Relaxed surfaces of GaMg3N3 (P2/m)

Miller indices refer to the conventional cell with roughly a = 5.9 Å, b = 3.4 Å, c = 8.8 Å, beta = 102.8°. A slab's termination, or an adsorbate's site, needn't be the most stable one. Unless it was free, the lattice is the bulk crystal's, which may come from another functional.

A (001) slab (4 Ga, 12 Mg and 12 N atoms), relaxed in r2SCAN:
28
Lattice="3.3528 0 0 0 5.9042 0 0 0 29.6145" pbc="T T F"
Mg 1.676 3.933 7.131
Ga 0 1.055 7.301
N 1.676 0.077 7.44
N 0 2.902 7.469
Mg 1.676 0 9.546
Mg 0 2.976 9.537
N 0 0.986 10.501
N 1.676 3.951 10.55
Mg 1.676 1.954 11.481
Mg 0 4.947 11.517
N 1.676 1.916 13.55
N 0 5 13.591
Mg 1.676 3.935 13.807
Ga 0 0.975 13.883
Ga 0 4.929 15.731
Mg 1.676 1.969 15.808
N 0 0.905 16.024
N 1.676 3.989 16.065
Mg 0 0.957 18.098
Mg 1.676 3.951 18.133
N 1.676 1.954 19.065
N 0 4.919 19.114
Mg 1.676 0 20.068
Mg 0 2.928 20.077
N 0 3.002 22.146
N 1.676 5.827 22.175
Ga 0 4.85 22.313
Mg 1.676 1.971 22.484
